Relaxed structures from a DFT study of interstitial H near the interface of nitrided SiO2 on the polar faces of 4H-SiC

They can include metastable forms and reference structures, such as a clean host or a free molecule. Learned potentials proposed many of the starting structures, and made any amorphous part.

A periodic cell (C166H7N26O124Si244, charge +1), relaxed in HSE06:
567
Lattice="10.6704 11.089 0 -11.524 11.089 0 -0.4669 -0.38 26.8402" pbc="T T T"
C -3.534 11.788 0.563
C 7.565 11.788 0.563
C 3.291 7.292 0.712
C 0.206 7.945 0.702
C -9.491 13.148 0.734
C 1.606 13.149 0.731
C 2.863 18.379 0.707
C -0.221 19.031 0.694
C -0.965 2.937 0.823
C -4.759 6.516 0.767
C -1.393 14.026 0.821
C -5.185 17.605 0.769
C 1.216 5.058 0.887
N -2.722 8.785 0.914
N 8.376 8.785 0.913
N -5.69 9.565 0.896
N 5.408 9.565 0.896
N -0.551 10.968 0.923
N 10.546 10.968 0.923
C 0.789 16.146 0.886
N -1.847 5.823 1.033
N -8.645 10.248 0.966
N 2.452 10.248 0.966
N -6.516 12.465 0.952
N 4.582 12.464 0.951
N -4.427 14.695 0.997
N 6.671 14.696 0.997
N -7.328 15.372 1
N 3.769 15.372 0.999
N -2.275 16.911 1.033
Si -6.07 7.853 1.306
Si 5.029 7.853 1.307
Si -1.05 9.287 1.318
Si -3.993 10.006 1.277
Si 7.105 10.005 1.277
Si -1.793 12.221 1.329
Si 9.305 12.221 1.329
Si 1.566 19.637 1.349
Si -1.476 20.374 1.315
Si 0.767 3.331 1.446
Si 2.947 5.516 1.446
Si -3.05 7.076 1.423
Si 1.993 8.549 1.352
Si -6.957 10.757 1.387
Si 4.141 10.757 1.387
Si -9.945 11.411 1.38
Si 1.152 11.412 1.379
Si -4.841 12.99 1.372
Si 6.257 12.99 1.371
Si -7.762 13.677 1.386
Si 3.336 13.677 1.385
Si 0.34 14.42 1.444
Si 2.52 16.605 1.445
Si -3.476 18.164 1.424
Si -2.32 4.135 1.454
Si -0.16 6.248 1.489
Si -2.747 15.224 1.454
Si -5.68 15.865 1.456
Si 5.417 15.866 1.456
Si -0.586 17.337 1.486
C -6.104 7.772 3.217
C 4.994 7.773 3.218
C 1.992 8.496 3.247
C -0.971 9.238 3.228
C -3.968 10.029 3.203
C 7.13 10.029 3.203
C -1.84 12.221 3.23
C 9.258 12.221 3.231
C 1.565 19.584 3.244
C -1.397 20.326 3.226
C 0.747 3.332 3.311
C -2.265 4.087 3.318
C 2.883 5.564 3.312
C -0.12 6.287 3.337
C -3.119 7.056 3.296
C -6.955 10.732 3.27
C 4.143 10.732 3.27
C -9.945 11.467 3.267
C 1.152 11.467 3.267
C -4.812 12.944 3.26
C 6.285 12.944 3.26
C -7.81 13.679 3.278
C 3.287 13.679 3.277
C 0.321 14.421 3.309
C -2.692 15.176 3.318
C -5.667 15.917 3.32
C 5.43 15.917 3.32
C 2.456 16.653 3.311
C -0.546 17.376 3.335
C -3.545 18.145 3.296
Si 0.301 1.603 3.897
Si 2.455 3.829 3.925
Si -0.549 4.559 3.935
Si -3.54 5.328 3.934
Si 4.584 6.063 3.918
Si 1.591 6.786 3.92
Si -1.409 7.538 3.917
Si -4.399 8.298 3.873
Si 6.699 8.298 3.873
Si -7.388 9.005 3.877
Si 3.71 9.005 3.877
Si 0.722 9.739 3.885
Si -2.259 10.486 3.858
Si 8.839 10.485 3.858
Si -5.247 11.229 3.892
Si 5.851 11.229 3.892
Si -8.237 11.958 3.905
Si 2.861 11.958 3.905
Si -0.127 12.693 3.897
Si -3.116 13.441 3.902
Si 7.981 13.44 3.902
Si -6.096 14.178 3.911
Si 5.001 14.178 3.91
Si 2.028 14.918 3.925
Si -0.976 15.649 3.934
Si -3.966 16.417 3.935
Si 4.157 17.152 3.918
Si 1.164 17.875 3.92
Si -1.834 18.627 3.917
Si 0.296 20.826 3.885
C 0.3 1.606 5.788
C 2.448 3.834 5.808
C -0.548 4.568 5.813
C -3.54 5.324 5.813
C 4.581 6.063 5.804
C 1.588 6.79 5.809
C -1.41 7.537 5.802
C -4.403 8.283 5.78
C 6.695 8.283 5.78
C -7.387 9.003 5.783
C 3.711 9.003 5.783
C 0.726 9.736 5.782
C -2.262 10.479 5.763
C 8.836 10.479 5.763
C -5.248 11.226 5.792
C 5.849 11.226 5.791
C -8.234 11.962 5.798
C 2.863 11.962 5.797
C -0.127 12.696 5.787
C -3.112 13.439 5.794
C 7.985 13.439 5.794
C -6.091 14.182 5.799
C 5.006 14.182 5.798
C 2.021 14.923 5.807
C -0.975 15.657 5.812
C -3.966 16.413 5.814
C 4.153 17.152 5.803
C 1.161 17.879 5.808
C -1.836 18.626 5.802
C 0.3 20.824 5.782
Si 0.736 3.333 6.411
Si -2.265 4.083 6.409
Si 2.877 5.562 6.417
Si -0.129 6.304 6.411
Si -3.12 7.05 6.421
Si -6.103 7.784 6.421
Si 4.996 7.784 6.42
Si 2.008 8.513 6.423
Si -0.98 9.258 6.413
Si -3.969 9.998 6.409
Si 7.129 9.998 6.409
Si -6.956 10.728 6.416
Si 4.142 10.729 6.415
Si -9.942 11.457 6.401
Si 1.154 11.459 6.4
Si -1.834 12.198 6.396
Si 9.263 12.197 6.396
Si -4.817 12.948 6.42
Si 6.28 12.948 6.42
Si -7.795 13.688 6.414
Si 3.301 13.689 6.414
Si 0.31 14.423 6.412
Si -2.69 15.172 6.41
Si -5.671 15.912 6.424
Si 5.425 15.912 6.425
Si 2.45 16.652 6.419
Si -0.554 17.393 6.413
Si -3.545 18.139 6.421
Si 1.581 19.601 6.426
Si -1.406 20.346 6.414
C -1.407 1.103 8.276
C 0.737 3.336 8.294
C -2.27 4.089 8.282
C -5.25 4.821 8.314
C 2.879 5.562 8.297
C -0.134 6.309 8.289
C -3.117 7.045 8.315
C -6.105 7.777 8.313
C 4.994 7.778 8.312
C -9.091 8.511 8.324
C 2.006 8.512 8.323
C -0.979 9.261 8.308
C -3.971 9.995 8.304
C 7.127 9.995 8.304
C -6.958 10.726 8.314
C 4.14 10.727 8.313
C -9.939 11.453 8.282
C 1.157 11.454 8.281
C -1.834 12.193 8.276
C -4.817 12.951 8.31
C 6.28 12.951 8.31
C -7.79 13.692 8.293
C 3.307 13.692 8.293
C 0.31 14.425 8.294
C -2.697 15.178 8.283
C -5.675 15.91 8.314
C 2.452 16.651 8.297
C -0.56 17.398 8.29
C -3.542 18.134 8.315
C -1.404 20.349 8.308
Si -1.005 2.836 8.862
Si -3.967 3.592 8.933
Si 1.163 5.095 8.882
Si -1.83 5.804 8.927
Si -4.826 6.546 8.942
Si 3.29 7.28 8.947
Si 0.291 8.023 8.943
Si -2.686 8.773 8.936
Si -5.677 9.494 8.944
Si 5.422 9.495 8.943
Si 2.431 10.238 8.947
Si -11.64 10.983 8.932
Si -0.543 10.984 8.931
Si -3.537 11.718 8.932
Si 7.56 11.718 8.932
Si -6.526 12.454 8.937
Si 4.571 12.455 8.937
Si -9.488 13.166 8.884
Si 1.609 13.168 8.884
Si -1.431 13.927 8.863
Si -4.392 14.682 8.934
Si -7.377 15.415 8.943
Si 3.717 15.416 8.947
Si 0.738 16.186 8.888
Si -2.255 16.894 8.931
Si -5.25 17.635 8.941
Si -3.11 19.862 8.938
Si -7.809 7.279 8.955
Si -8.667 10.234 8.953
Si -0.134 19.111 8.95
C -1.013 2.835 10.711
C 1.165 5.108 10.746
C -9.477 13.156 10.745
C 1.62 13.156 10.746
C -1.439 13.924 10.713
C 0.739 16.197 10.749
C -3.959 3.598 10.829
C -1.826 5.801 10.833
C -4.823 6.544 10.838
C -2.684 8.78 10.831
C -5.684 9.483 10.845
C 5.415 9.484 10.845
C -11.632 10.993 10.838
C -0.536 10.992 10.838
C -3.536 11.723 10.829
C 7.562 11.723 10.83
C -6.531 12.455 10.832
C 4.566 12.455 10.833
C -4.385 14.687 10.831
C -2.251 16.89 10.832
C -5.247 17.634 10.839
C -3.109 19.869 10.831
C -7.818 7.269 10.862
C 3.282 7.271 10.857
C 0.279 8.019 10.856
C -8.674 10.229 10.864
C 2.425 10.232 10.862
C -7.375 15.417 10.855
C 3.72 15.417 10.856
C -0.148 19.107 10.858
Si 0.731 3.332 11.133
Si 0.305 14.425 11.138
Si -1.388 1.143 11.43
Si -2.233 4.062 11.43
Si -3.111 7.049 11.427
Si -3.98 10.001 11.448
Si 7.121 10.001 11.449
Si -1.816 12.235 11.43
Si -4.824 12.962 11.435
Si 6.274 12.963 11.435
Si -2.657 15.154 11.433
Si -3.53 18.138 11.43
Si -5.234 4.821 11.473
Si 2.846 5.54 11.464
Si -0.124 6.278 11.467
Si -6.113 7.751 11.489
Si 4.99 7.752 11.482
Si -9.113 8.494 11.482
Si 1.988 8.5 11.458
Si -0.983 9.283 11.463
Si -6.958 10.726 11.457
Si 4.142 10.728 11.454
Si -9.934 11.483 11.497
Si 1.162 11.487 11.494
Si -7.819 13.687 11.454
Si 3.278 13.69 11.458
Si -5.656 15.912 11.473
Si 2.417 16.63 11.487
Si -0.547 17.366 11.485
Si -1.405 20.371 11.471
C 0.732 3.329 12.859
C 0.307 14.417 12.862
C -1.37 1.173 13.331
C -3.102 7.058 13.294
C -3.989 10.011 13.335
C 7.109 10.011 13.336
C -6.961 10.713 13.348
C 4.136 10.712 13.349
C -1.797 12.261 13.329
C -4.84 12.975 13.306
C 6.256 12.975 13.305
C -3.523 18.15 13.294
C -2.194 4.051 13.351
C -5.194 4.831 13.388
C 2.823 5.504 13.416
C -0.134 6.256 13.446
C -6.131 7.721 13.411
C 4.97 7.719 13.412
C -9.131 8.484 13.367
C 1.972 8.492 13.357
C -0.989 9.312 13.379
C -7.836 13.705 13.366
C 3.259 13.701 13.367
C -2.62 15.139 13.352
C -5.616 15.921 13.398
C 2.396 16.59 13.425
C -0.555 17.341 13.438
C -1.412 20.405 13.381
C -9.932 11.508 13.488
C 1.163 11.504 13.49
Si 0.357 1.836 13.882
Si -2.692 2.357 13.919
Si 2.209 3.726 13.869
Si -0.377 4.374 13.886
Si -3.44 5.329 13.909
Si -1.434 7.587 13.942
Si -7.417 8.983 13.924
Si 3.694 8.986 13.913
Si -2.3 10.56 13.936
Si 8.803 10.556 13.941
Si -5.271 11.252 13.939
Si 5.83 11.254 13.941
Si -0.072 12.933 13.886
Si -3.117 13.448 13.919
Si 1.782 14.826 13.879
Si -0.8 15.473 13.89
Si -3.851 16.424 13.919
Si 4.558 5.959 14.031
Si 1.565 6.748 13.973
Si -4.404 8.266 13.961
Si 6.707 8.266 13.962
Si 0.713 9.745 14.034
Si -8.189 11.978 13.999
Si 2.908 11.981 14
Si -6.101 14.214 13.983
Si 4.992 14.217 13.986
Si -1.843 18.675 13.951
Si -6.548 5.961 14.052
Si -10.379 9.743 14.063
Si 1.138 17.822 14.079
C 0.735 3.305 15.174
C 0.306 14.388 15.176
H -4.379 8.26 15.441
H 6.71 8.258 15.443
O -3.143 5.449 15.526
O -7.613 8.941 15.545
O 3.49 8.918 15.545
O -3.564 16.552 15.531
O -2.71 2.194 15.558
O -2.543 10.735 15.574
O 8.545 10.744 15.573
O -7.881 12.068 15.621
O 3.212 12.051 15.624
O -3.133 13.276 15.557
O 4.449 5.654 15.693
N -1.588 7.766 15.662
N -5.222 11.504 15.682
N 5.87 11.505 15.682
N -6.147 14.197 15.745
N 4.943 14.196 15.747
O 4.125 16.764 15.691
N -2.017 18.875 15.662
N 0.733 9.371 15.786
N 0.313 20.518 15.806
N 1.747 6.729 15.925
N 1.204 17.885 15.857
H 2.638 6.219 16.045
Si -3.601 11.844 16.185
Si 7.492 11.848 16.186
H 0.72 3.267 16.262
Si -8.967 8.437 16.281
Si 2.143 8.515 16.321
Si -6.465 12.556 16.286
Si 4.627 12.56 16.286
H 0.289 14.361 16.264
Si -2.137 6.324 16.422
Si -2.53 17.42 16.424
O -0.755 5.447 16.714
Si -0.64 8.777 16.684
Si -6.513 15.572 16.731
Si 4.586 15.587 16.732
O -1.164 16.541 16.691
Si -1.04 19.871 16.69
Si 0.184 17.351 17.174
Si 0.555 6.226 17.262
O -4.968 5.181 17.704
O -2.882 6.784 17.745
O 0.062 7.694 17.687
O -5.412 16.297 17.674
O -3.302 17.872 17.739
O -0.398 18.777 17.713
O -8.513 8.428 17.808
O 2.591 8.466 17.837
O -1.303 9.69 17.828
O -3.607 11.952 17.763
O 7.479 11.96 17.764
O -7.602 15.022 17.839
O 3.504 15.023 17.841
O -1.73 20.797 17.82
O -6.618 12.615 17.9
O 4.47 12.607 17.9
Si -4.227 6.352 18.528
Si -4.643 17.446 18.514
O 1.151 5.647 18.649
O 0.725 16.751 18.603
O -5.142 7.673 18.703
O 5.96 7.678 18.696
O 0.261 0.679 18.839
O -0.132 11.739 18.818
Si -7.531 13.669 18.755
Si 3.574 13.678 18.756
O -9.017 13.077 18.943
O 2.09 13.08 18.962
Si -1.076 10.48 19.223
Si 10.012 10.48 19.218
Si -8.642 8.86 19.342
O -5.066 10.335 19.308
O 6.015 10.343 19.311
O -9.047 10.425 19.349
Si -3.902 11.467 19.265
Si 7.191 11.467 19.265
Si 2.474 8.872 19.392
O 2.081 10.433 19.411
Si -9.812 11.835 19.562
Si 1.295 11.844 19.582
Si -5.573 8.843 19.74
Si 5.545 8.842 19.746
O -2.52 10.834 19.768
O 8.559 10.811 19.764
O -3.645 5.814 19.926
O -4.083 16.882 19.909
O -7.163 8.792 19.973
O 3.953 8.763 20
Si 0.25 17.469 20.022
O -0.951 6.214 20.133
Si 0.68 6.379 20.081
O 1.428 7.837 20.085
O -4.11 12.81 20.129
O 6.996 12.81 20.133
O -1.386 17.294 20.114
O 0.994 18.931 20.075
O -6.918 13.871 20.224
O 4.195 13.874 20.222
O -0.371 9.83 20.565
O -0.804 20.927 20.564
Si -2.722 16.596 20.743
O -2.169 3.882 20.849
Si -2.295 5.507 20.761
O -2.605 14.969 20.852
O -4.898 8.465 21.148
O 6.236 8.466 21.143
O -10.092 11.967 21.163
O 0.972 11.981 21.172
Si -3.179 2.7 21.334
Si -3.614 13.789 21.332
O 1.196 5.667 21.43
O 0.759 16.764 21.393
Si -6.405 13.698 21.747
Si 4.705 13.702 21.744
Si -10.883 10.699 21.831
Si 0.204 10.699 21.839
O -4.986 14.469 21.879
O 6.122 14.476 21.879
O -2.529 6.108 22.228
O -3.486 10.414 22.153
O 7.629 10.416 22.167
O -6.089 12.165 22.177
O 5.026 12.169 22.172
O -2.967 17.209 22.207
O -2.459 1.838 22.5
Si -4.488 9.207 22.505
Si 6.627 9.209 22.508
O -2.891 12.92 22.494
O -0.561 0.085 22.772
O -9.837 9.933 22.801
O 1.266 9.939 22.797
O -1.006 11.148 22.778
O -7.539 14.216 22.756
O 3.57 14.208 22.756
Si 1.295 5.778 23.039
Si -2.564 11.418 23.005
Si 8.552 11.426 23.01
Si 0.865 16.867 22.998
O -5.762 9.819 23.273
O 5.338 9.818 23.256
O 7.346 8.149 23.442
O -3.75 8.15 23.429
Si -3.366 6.6 23.5
O 2.339 6.922 23.473
Si 4.871 11.329 23.547
O 1.416 15.454 23.517
Si -3.79 17.686 23.49
O 1.909 18.005 23.461
O 1.84 4.367 23.559
Si -6.237 11.329 23.556
O -4.698 5.703 23.688
O -5.122 16.789 23.686
O -0.097 6.114 23.767
O -0.52 17.193 23.752
O -7.796 11.303 23.888
O 3.31 11.31 23.875
Si 3.194 3.659 24.05
Si 2.761 14.753 24.033
Si -9.065 10.363 24.166
Si 2.044 10.371 24.162
O -2.917 11.099 24.567
O 8.202 11.107 24.573
O -6.517 7.319 24.685
O 4.588 7.317 24.689
O 4.204 4.682 24.787
Si -5.809 5.868 24.84
Si 5.297 5.865 24.842
O -2.459 6.539 24.813
Si -8.112 7.524 24.799
Si 2.997 7.533 24.808
O -5.384 11.962 24.798
O 5.724 11.952 24.793
O 3.767 15.775 24.777
O -2.878 17.616 24.8
O -8.546 9.054 24.93
O 2.568 9.065 24.926
Si -0.978 6.049 25.124
O -10.013 11.23 25.136
O 1.093 11.235 25.131
O -8.867 13.624 25.08
O 2.22 13.636 25.07
Si -1.395 17.133 25.11
O -0.042 2.176 25.235
O -0.473 13.255 25.233
O -2.816 2.36 25.371
O -3.243 13.446 25.368
O -1.125 4.471 25.494
Si -3.921 11.952 25.527
Si 7.184 11.951 25.528
O -1.545 15.557 25.492
Si 1.432 1.658 25.698
Si 1.005 12.751 25.694
Si -1.358 2.911 25.847
Si -1.785 13.998 25.845
O 2.546 6.726 26.147
O 2.117 17.805 26.143
O -0.725 18.225 26.142
O -4.996 5.877 26.227
O -0.299 7.139 26.15
O -5.414 16.967 26.229
H 0.788 4.684 26.638
H 0.362 15.772 26.637
